Relaxed structures: MgIn2SnAs4

In MgIn2SnAs4, one In atom in 10 was replaced by Ge or Pb. All runs used one cell of 40 atoms, in which the atoms and the lattice relaxed.

MgIn2SnAs4 (I-42m), relaxed in BEEF-vdW (VASP):
{"group": "I-42m", "cell": {"a": 6.204, "c": 12.307}, "sites": [["As", "8i", 0.2481, 0.2481, 0.8775], ["In", "4d", 0, 0.5, 0.25], ["Mg", "2a", 0, 0, 0], ["Sn", "2b", 0, 0, 0.5]]}

MgIn2SnAs4 (I-42m), relaxed in r2SCAN+SOC (our DFT code):
{"group": "I-42m", "cell": {"a": 6.097, "c": 12.069}, "sites": [["As", "8i", 0.2496, 0.2496, 0.877], ["In", "4d", 0, 0.5, 0.25], ["Mg", "2a", 0, 0, 0], ["Sn", "2b", 0, 0, 0.5]]}

Ge substituting for In in MgIn2SnAs4 (I-42m), 1 in 10, relaxed in r2SCAN (our DFT code):
{"group": "I-4", "cell": {"a": 13.621, "c": 12.069}, "sites": [["As", "8g", 0.0485, 0.6437, 0.3708], ["As", "8g", 0.0497, 0.1494, 0.1235], ["As", "8g", 0.0511, 0.6496, 0.8772], ["As", "8g", 0.0514, 0.151, 0.6214], ["As", "8g", 0.2483, 0.7498, 0.622], ["Ge", "2c", 0, 0.5, 0.25], ["In", "2d", 0, 0.5, 0.75], ["In", "8g", 0.0987, 0.8002, 0.7496], ["In", "8g", 0.1009, 0.799, 0.2489], ["Mg", "2a", 0, 0, 0], ["Mg", "8g", 0.0998, 0.3011, 0.4975], ["Sn", "2b", 0, 0, 0.5], ["Sn", "8g", 0.0984, 0.3006, 0.0014]]}

Ge substituting for In in MgIn2SnAs4 (I-42m), 1 in 10, relaxed in PBEsol (our DFT code):
{"group": "I-4", "cell": {"a": 13.583, "c": 12.035}, "sites": [["As", "8g", 0.0483, 0.6434, 0.3698], ["As", "8g", 0.0495, 0.149, 0.1242], ["As", "8g", 0.0515, 0.6495, 0.8768], ["As", "8g", 0.0521, 0.1511, 0.6215], ["As", "8g", 0.2475, 0.7498, 0.6216], ["Ge", "2c", 0, 0.5, 0.25], ["In", "2d", 0, 0.5, 0.75], ["In", "8g", 0.0982, 0.8003, 0.7494], ["In", "8g", 0.1016, 0.7987, 0.2482], ["Mg", "2a", 0, 0, 0], ["Mg", "8g", 0.0997, 0.3012, 0.4971], ["Sn", "2b", 0, 0, 0.5], ["Sn", "8g", 0.0977, 0.3006, 0.0017]]}

Ge substituting for In in MgIn2SnAs4 (I-42m), 1 in 10, relaxed in BEEF-vdW (VASP):
{"group": "I-4", "cell": {"a": 13.849, "c": 12.303}, "sites": [["As", "8g", 0.0476, 0.644, 0.3711], ["As", "8g", 0.0493, 0.1484, 0.1232], ["As", "8g", 0.0519, 0.1518, 0.6208], ["As", "8g", 0.052, 0.6494, 0.8775], ["As", "8g", 0.2483, 0.7506, 0.6211], ["Ge", "2c", 0, 0.5, 0.25], ["In", "2d", 0, 0.5, 0.75], ["In", "8g", 0.0986, 0.8002, 0.7494], ["In", "8g", 0.1013, 0.7991, 0.2484], ["Mg", "2a", 0, 0, 0], ["Mg", "8g", 0.0999, 0.3013, 0.4975], ["Sn", "2b", 0, 0, 0.5], ["Sn", "8g", 0.098, 0.3005, 0.0015]]}

Ge substituting for In in MgIn2SnAs4 (I-42m), 1 in 10, relaxed in r2SCAN+SOC (our DFT code):
{"group": "I-4", "cell": {"a": 13.618, "c": 12.067}, "sites": [["As", "8g", 0.0485, 0.6438, 0.3709], ["As", "8g", 0.0497, 0.1494, 0.1236], ["As", "8g", 0.051, 0.6496, 0.8772], ["As", "8g", 0.0514, 0.1509, 0.6214], ["As", "8g", 0.2484, 0.7497, 0.6221], ["Ge", "2c", 0, 0.5, 0.25], ["In", "2d", 0, 0.5, 0.75], ["In", "8g", 0.0988, 0.8002, 0.7496], ["In", "8g", 0.1009, 0.799, 0.249], ["Mg", "2a", 0, 0, 0], ["Mg", "8g", 0.0999, 0.3011, 0.4975], ["Sn", "2b", 0, 0, 0.5], ["Sn", "8g", 0.0984, 0.3006, 0.0013]]}

Ge substituting for In in MgIn2SnAs4 (I-42m), 1 in 10, relaxed in HSE06 (VASP):
{"group": "I-4", "cell": {"a": 13.598, "c": 12.057}, "sites": [["As", "8g", 0.0484, 0.6431, 0.3701], ["As", "8g", 0.0498, 0.1495, 0.1238], ["As", "8g", 0.0509, 0.6497, 0.8772], ["As", "8g", 0.052, 0.1505, 0.6213], ["As", "8g", 0.2473, 0.749, 0.6213], ["Ge", "2c", 0, 0.5, 0.25], ["In", "2d", 0, 0.5, 0.75], ["In", "8g", 0.0981, 0.8002, 0.7493], ["In", "8g", 0.1013, 0.7988, 0.2481], ["Mg", "2a", 0, 0, 0], ["Mg", "8g", 0.1003, 0.3011, 0.4974], ["Sn", "2b", 0, 0, 0.5], ["Sn", "8g", 0.0976, 0.3007, 0.0019]]}

Pb substituting for In in MgIn2SnAs4 (I-42m), 1 in 10, relaxed in r2SCAN (our DFT code):
{"group": "I-4", "cell": {"a": 13.695, "c": 12.119}, "sites": [["As", "8g", 0.0481, 0.15, 0.6233], ["As", "8g", 0.0492, 0.6501, 0.8765], ["As", "8g", 0.0507, 0.1498, 0.1225], ["As", "8g", 0.052, 0.6572, 0.3848], ["As", "8g", 0.2474, 0.7489, 0.1253], ["In", "2d", 0, 0.5, 0.75], ["In", "8g", 0.0989, 0.8024, 0.2508], ["In", "8g", 0.1012, 0.7996, 0.7502], ["Mg", "2a", 0, 0, 0], ["Mg", "8g", 0.1019, 0.2995, 0.5029], ["Pb", "2c", 0, 0.5, 0.25], ["Sn", "2b", 0, 0, 0.5], ["Sn", "8g", 0.1015, 0.2979, 0.9971]]}

Pb substituting for In in MgIn2SnAs4 (I-42m), 1 in 10, relaxed in PBEsol (our DFT code):
{"group": "I-4", "cell": {"a": 13.659, "c": 12.081}, "sites": [["As", "8g", 0.0481, 0.1503, 0.6234], ["As", "8g", 0.0493, 0.65, 0.8762], ["As", "8g", 0.0506, 0.1496, 0.1229], ["As", "8g", 0.0516, 0.6568, 0.384], ["As", "8g", 0.2476, 0.7489, 0.1256], ["In", "2d", 0, 0.5, 0.75], ["In", "8g", 0.0989, 0.8025, 0.2507], ["In", "8g", 0.1011, 0.7996, 0.7502], ["Mg", "2a", 0, 0, 0], ["Mg", "8g", 0.1022, 0.2996, 0.5027], ["Pb", "2c", 0, 0.5, 0.25], ["Sn", "2b", 0, 0, 0.5], ["Sn", "8g", 0.1013, 0.2978, 0.9973]]}

Pb substituting for In in MgIn2SnAs4 (I-42m), 1 in 10, relaxed in BEEF-vdW (VASP):
{"group": "I-4", "cell": {"a": 13.921, "c": 12.356}, "sites": [["As", "8g", 0.0485, 0.1509, 0.6228], ["As", "8g", 0.0502, 0.6498, 0.877], ["As", "8g", 0.0503, 0.1488, 0.1221], ["As", "8g", 0.0512, 0.6571, 0.3847], ["As", "8g", 0.2474, 0.748, 0.1247], ["In", "2d", 0, 0.5, 0.75], ["In", "8g", 0.0991, 0.8023, 0.2506], ["In", "8g", 0.1011, 0.7996, 0.7503], ["Mg", "2a", 0, 0, 0], ["Mg", "8g", 0.1018, 0.2995, 0.5026], ["Pb", "2c", 0, 0.5, 0.25], ["Sn", "2b", 0, 0, 0.5], ["Sn", "8g", 0.1013, 0.2978, 0.9972]]}

Pb substituting for In in MgIn2SnAs4 (I-42m), 1 in 10, relaxed in r2SCAN+SOC (our DFT code):
{"group": "I-4", "cell": {"a": 13.69, "c": 12.116}, "sites": [["As", "8g", 0.0481, 0.1501, 0.6233], ["As", "8g", 0.0492, 0.6501, 0.8765], ["As", "8g", 0.0507, 0.1498, 0.1225], ["As", "8g", 0.0519, 0.657, 0.3846], ["As", "8g", 0.2475, 0.7489, 0.1253], ["In", "2d", 0, 0.5, 0.75], ["In", "8g", 0.0989, 0.8023, 0.2508], ["In", "8g", 0.1012, 0.7997, 0.7502], ["Mg", "2a", 0, 0, 0], ["Mg", "8g", 0.1019, 0.2996, 0.5028], ["Pb", "2c", 0, 0.5, 0.25], ["Sn", "2b", 0, 0, 0.5], ["Sn", "8g", 0.1015, 0.2979, 0.9972]]}

Pb substituting for In in MgIn2SnAs4 (I-42m), 1 in 10, relaxed in HSE06 (VASP):
{"group": "I-4", "cell": {"a": 13.67, "c": 12.109}, "sites": [["As", "8g", 0.0486, 0.1498, 0.6231], ["As", "8g", 0.0491, 0.6502, 0.8765], ["As", "8g", 0.0507, 0.15, 0.1228], ["As", "8g", 0.052, 0.656, 0.3834], ["As", "8g", 0.2484, 0.7496, 0.1247], ["In", "2d", 0, 0.5, 0.75], ["In", "8g", 0.0993, 0.8022, 0.2502], ["In", "8g", 0.1007, 0.7997, 0.7501], ["Mg", "2a", 0, 0, 0], ["Mg", "8g", 0.1021, 0.2996, 0.5024], ["Pb", "2c", 0, 0.5, 0.25], ["Sn", "2b", 0, 0, 0.5], ["Sn", "8g", 0.1008, 0.2979, 0.9977]]}
